Relaxed structures from a DFT study of the reaction H* + H* → H2(g) (recombinative desorption) at neighbouring atoms of two dimers in one row (Si-H and Si-H) on otherwise clean Si(001)-2×1, with one As atom in the nearest like top site that isn't bonded to the site

They can include metastable forms and reference structures, such as a clean host or a free molecule. Learned potentials proposed many of the starting structures, and made any amorphous part.

A slab (AsH34Si111, net moment 1 μB), relaxed in r2SCAN+rVV10 with the first 64 atoms held:
146
Lattice="15.3748 0 0 0 15.3748 0 0 0 22.5" pbc="T T F"
H 1.922 0.789 6
H 5.766 0.789 6
H 9.609 0.789 6
H 13.453 0.789 6
H 1.922 3.055 6
H 5.766 3.055 6
H 9.609 3.055 6
H 13.453 3.055 6
H 1.922 4.633 6
H 5.766 4.633 6
H 9.609 4.633 6
H 13.453 4.633 6
H 1.922 6.899 6
H 5.766 6.899 6
H 9.609 6.899 6
H 13.453 6.899 6
H 1.922 8.476 6
H 5.766 8.476 6
H 9.609 8.476 6
H 13.453 8.476 6
H 1.922 10.742 6
H 5.766 10.742 6
H 9.609 10.742 6
H 13.453 10.742 6
H 1.922 12.32 6
H 5.766 12.32 6
H 9.609 12.32 6
H 13.453 12.32 6
H 1.922 14.586 6
H 5.766 14.586 6
H 9.609 14.586 6
H 13.453 14.586 6
Si 1.922 1.922 6.968
Si 5.766 1.922 6.968
Si 9.609 1.922 6.968
Si 13.453 1.922 6.968
Si 1.922 5.766 6.968
Si 5.766 5.766 6.968
Si 9.609 5.766 6.968
Si 13.453 5.766 6.968
Si 1.922 9.609 6.968
Si 5.766 9.609 6.968
Si 9.609 9.609 6.968
Si 13.453 9.609 6.968
Si 1.922 13.453 6.968
Si 5.766 13.453 6.968
Si 9.609 13.453 6.968
Si 13.453 13.453 6.968
Si 0 1.922 8.327
Si 3.844 1.922 8.327
Si 7.687 1.922 8.327
Si 11.531 1.922 8.327
Si 0 5.766 8.327
Si 3.844 5.766 8.327
Si 7.687 5.766 8.327
Si 11.531 5.766 8.327
Si 0 9.609 8.327
Si 3.844 9.609 8.327
Si 7.687 9.609 8.327
Si 11.531 9.609 8.327
Si 0 13.453 8.327
Si 3.844 13.453 8.327
Si 7.687 13.453 8.327
Si 11.531 13.453 8.327
Si 3.87 0.002 9.689
Si 7.634 -0.001 9.689
Si 11.544 -0.001 9.686
Si 15.319 0.001 9.677
Si 3.9 3.842 9.674
Si 7.662 3.845 9.679
Si 11.585 3.846 9.68
Si 15.355 3.844 9.687
Si 3.871 7.685 9.687
Si 7.645 7.688 9.694
Si 11.553 7.689 9.685
Si 15.321 7.686 9.678
Si 3.901 11.533 9.676
Si 7.665 11.53 9.683
Si 11.578 11.529 9.687
Si 15.353 11.531 9.686
Si 1.896 0.003 10.939
Si 1.951 3.845 10.94
Si 9.628 3.856 10.933
Si 1.899 7.687 10.938
Si 1.95 11.534 10.939
Si 9.604 7.696 10.968
Si 9.623 11.522 10.954
Si 9.587 15.37 10.963
Si 13.432 0.002 11.125
Si 5.779 3.836 11.128
Si 13.471 3.846 11.138
Si 5.751 7.68 11.146
Si 13.436 7.686 11.13
Si 5.782 11.537 11.132
Si 13.47 11.529 11.139
Si 5.748 0.004 11.152
Si 9.58 1.94 12.249
Si 1.922 1.923 12.268
Si 1.923 5.767 12.268
Si 9.605 5.764 12.265
Si 1.922 9.61 12.262
Si 9.599 9.614 12.295
Si 9.57 13.44 12.277
Si 1.921 13.456 12.266
Si 13.464 1.919 12.535
Si 5.763 5.744 12.543
Si 13.46 5.766 12.543
Si 5.755 9.614 12.534
Si 13.465 9.604 12.541
Si 13.466 13.46 12.534
Si 5.775 1.933 12.559
Si 5.768 13.452 12.551
Si 0.107 1.811 13.804
Si 7.827 1.914 13.783
Si 3.74 2.029 13.802
Si 11.417 1.956 13.755
Si 3.739 5.649 13.803
Si 7.81 5.712 13.756
Si 11.42 5.772 13.772
Si 0.108 5.873 13.801
Si 0.111 9.496 13.799
Si 7.776 9.605 13.776
Si 11.438 9.61 13.785
Si 3.735 9.717 13.795
Si 3.738 13.345 13.798
Si 11.432 13.412 13.768
Si 7.792 13.507 13.807
Si 0.108 13.563 13.803
Si 2.855 -0.001 14.533
Si 0.984 3.842 14.538
Si 2.859 7.683 14.529
Si 0.988 11.529 14.532
Si 10.451 15.371 14.539
Si 10.681 3.854 14.91
Si 10.768 7.687 14.931
Si 8.37 7.659 14.974
Si 8.357 11.542 14.991
Si 10.757 11.519 14.955
Si 8.243 0.029 15.177
As 8.262 3.833 15.199
Si 0.629 -0.001 15.266
Si 3.207 3.839 15.262
Si 0.636 7.685 15.26
Si 3.211 11.53 15.255
H 7.848 7.651 16.371
H 7.855 11.522 16.396

A slab (AsH32Si111, net moment 1 μB), relaxed in r2SCAN+rVV10 with the first 64 atoms held:
144
Lattice="15.3748 0 0 0 15.3748 0 0 0 22.5" pbc="T T F"
H 1.922 0.789 6
H 5.766 0.789 6
H 9.609 0.789 6
H 13.453 0.789 6
H 1.922 3.055 6
H 5.766 3.055 6
H 9.609 3.055 6
H 13.453 3.055 6
H 1.922 4.633 6
H 5.766 4.633 6
H 9.609 4.633 6
H 13.453 4.633 6
H 1.922 6.899 6
H 5.766 6.899 6
H 9.609 6.899 6
H 13.453 6.899 6
H 1.922 8.476 6
H 5.766 8.476 6
H 9.609 8.476 6
H 13.453 8.476 6
H 1.922 10.742 6
H 5.766 10.742 6
H 9.609 10.742 6
H 13.453 10.742 6
H 1.922 12.32 6
H 5.766 12.32 6
H 9.609 12.32 6
H 13.453 12.32 6
H 1.922 14.586 6
H 5.766 14.586 6
H 9.609 14.586 6
H 13.453 14.586 6
Si 1.922 1.922 6.968
Si 5.766 1.922 6.968
Si 9.609 1.922 6.968
Si 13.453 1.922 6.968
Si 1.922 5.766 6.968
Si 5.766 5.766 6.968
Si 9.609 5.766 6.968
Si 13.453 5.766 6.968
Si 1.922 9.609 6.968
Si 5.766 9.609 6.968
Si 9.609 9.609 6.968
Si 13.453 9.609 6.968
Si 1.922 13.453 6.968
Si 5.766 13.453 6.968
Si 9.609 13.453 6.968
Si 13.453 13.453 6.968
Si 0 1.922 8.327
Si 3.844 1.922 8.327
Si 7.687 1.922 8.327
Si 11.531 1.922 8.327
Si 0 5.766 8.327
Si 3.844 5.766 8.327
Si 7.687 5.766 8.327
Si 11.531 5.766 8.327
Si 0 9.609 8.327
Si 3.844 9.609 8.327
Si 7.687 9.609 8.327
Si 11.531 9.609 8.327
Si 0 13.453 8.327
Si 3.844 13.453 8.327
Si 7.687 13.453 8.327
Si 11.531 13.453 8.327
Si 3.87 0.002 9.688
Si 7.633 0.001 9.685
Si 11.55 0.001 9.68
Si 15.321 0.001 9.676
Si 3.9 3.842 9.675
Si 7.662 3.843 9.676
Si 11.59 3.845 9.676
Si 15.357 3.844 9.687
Si 3.872 7.685 9.689
Si 7.646 7.687 9.695
Si 11.549 7.687 9.687
Si 15.318 7.686 9.68
Si 3.901 11.533 9.679
Si 7.665 11.532 9.684
Si 11.574 11.53 9.691
Si 15.351 11.531 9.688
Si 1.897 0 10.939
Si 9.591 0.002 10.946
Si 1.951 3.843 10.942
Si 9.631 3.849 10.922
Si 1.898 7.686 10.938
Si 1.948 11.532 10.94
Si 9.601 7.689 10.973
Si 9.618 11.525 10.961
Si 13.434 0.003 11.122
Si 5.78 3.835 11.128
Si 13.473 3.846 11.138
Si 5.754 7.68 11.15
Si 13.432 7.685 11.136
Si 5.784 11.539 11.137
Si 13.467 11.53 11.143
Si 5.748 0.006 11.15
Si 9.58 1.938 12.24
Si 1.924 1.92 12.268
Si 9.611 5.749 12.261
Si 1.923 5.766 12.268
Si 1.919 9.608 12.264
Si 9.6 9.612 12.3
Si 1.92 13.454 12.266
Si 9.571 13.456 12.268
Si 13.465 1.918 12.534
Si 5.761 5.743 12.546
Si 13.461 5.762 12.548
Si 5.745 9.615 12.541
Si 13.464 9.604 12.55
Si 13.466 13.465 12.536
Si 5.777 1.933 12.56
Si 5.765 13.457 12.554
Si 11.416 1.957 13.749
Si 0.108 1.81 13.804
Si 7.831 1.908 13.779
Si 3.741 2.03 13.803
Si 3.738 5.652 13.805
Si 7.811 5.674 13.752
Si 11.418 5.741 13.777
Si 0.109 5.874 13.804
Si 0.111 9.497 13.804
Si 7.763 9.605 13.791
Si 11.435 9.614 13.793
Si 3.728 9.72 13.801
Si 3.735 13.348 13.8
Si 11.429 13.436 13.767
Si 0.108 13.565 13.804
Si 7.791 13.557 13.804
Si 2.851 0.002 14.535
Si 10.437 0.011 14.542
Si 0.986 3.842 14.537
Si 2.857 7.685 14.535
Si 0.985 11.532 14.534
Si 10.682 3.837 14.931
Si 8.424 7.641 14.868
Si 10.741 7.675 14.878
Si 10.732 11.536 14.915
Si 8.41 11.568 14.88
Si 8.229 0.049 15.214
As 8.26 3.814 15.207
Si 0.627 0.001 15.269
Si 3.207 3.84 15.261
Si 0.634 7.685 15.266
Si 3.207 11.535 15.26
